Relaxed crystal structures

Pd3ZnSb8 (R-3), relaxed in r2SCAN:
{"group": "R-3", "cell": {"a": 9.266, "c": 11.431}, "sites": [["Pd", "9d", 0.5, 0, 0.5], ["Zn", "3b", 0, 0, 0.5], ["Sb", "6c", 0, 0, 0.1257], ["Sb", "18f", 0.0025, 0.2572, 0.6278]]}

MgPdSb (F-43m), relaxed in PBE:
{"group": "F-43m", "cell": {"a": 6.352}, "sites": [["Mg", "4b", 0.5, 0.5, 0.5], ["Pd", "4c", 0.25, 0.25, 0.25], ["Sb", "4a", 0, 0, 0]]}

LiMg3Pd4Sb4 (P-43m), relaxed in r2SCAN:
{"group": "P-43m", "cell": {"a": 6.267}, "sites": [["Li", "1a", 0, 0, 0], ["Mg", "3c", 0, 0.5, 0.5], ["Pd", "4e", 0.2508, 0.2508, 0.2508], ["Sb", "1b", 0.5, 0.5, 0.5], ["Sb", "3d", 0.5, 0, 0]]}

LiMg2Pd3Sb3 (Imm2), relaxed in r2SCAN:
{"group": "Imm2", "cell": {"a": 4.413, "b": 13.248, "c": 6.277}, "sites": [["Li", "2a", 0, 0, 0], ["Mg", "4d", 0, 0.3318, -0.001], ["Sb", "2a", 0, 0, 0.4981], ["Sb", "4d", 0, 0.3369, 0.4996], ["Pd", "2b", 0, 0.5, 0.2437], ["Pd", "4d", 0, 0.1679, 0.2516]]}

NaMgPd2Sb2 (P-4m2), relaxed in r2SCAN:
{"group": "P-4m2", "cell": {"a": 4.499, "c": 6.345}, "sites": [["Na", "1a", 0, 0, 0], ["Mg", "1c", 0.5, 0.5, 0.5], ["Sb", "1b", 0.5, 0.5, 0], ["Sb", "1d", 0, 0, 0.5], ["Pd", "2g", 0, 0.5, 0.264]]}

LiMgPd2Sb2 (P-4m2), relaxed in r2SCAN:
{"group": "P-4m2", "cell": {"a": 4.412, "c": 6.225}, "sites": [["Li", "1a", 0, 0, 0], ["Mg", "1c", 0.5, 0.5, 0.5], ["Sb", "1b", 0.5, 0.5, 0], ["Sb", "1d", 0, 0, 0.5], ["Pd", "2g", 0, 0.5, 0.251]]}

LiMgPd2Sb2 (I-42d), relaxed in r2SCAN:
{"group": "I-42d", "cell": {"a": 6.239, "c": 12.457}, "sites": [["Li", "4a", 0, 0, 0], ["Mg", "4b", 0, 0, 0.5], ["Pd", "8d", 0.2533, 0.25, 0.125], ["Sb", "8c", 0, 0, 0.2476]]}

LiMgPd2Sb2 (P-4m2), relaxed in PBE:
{"group": "P-4m2", "cell": {"a": 4.452, "c": 6.272}, "sites": [["Li", "1a", 0, 0, 0], ["Mg", "1c", 0.5, 0.5, 0.5], ["Sb", "1b", 0.5, 0.5, 0], ["Sb", "1d", 0, 0, 0.5], ["Pd", "2g", 0, 0.5, 0.2505]]}
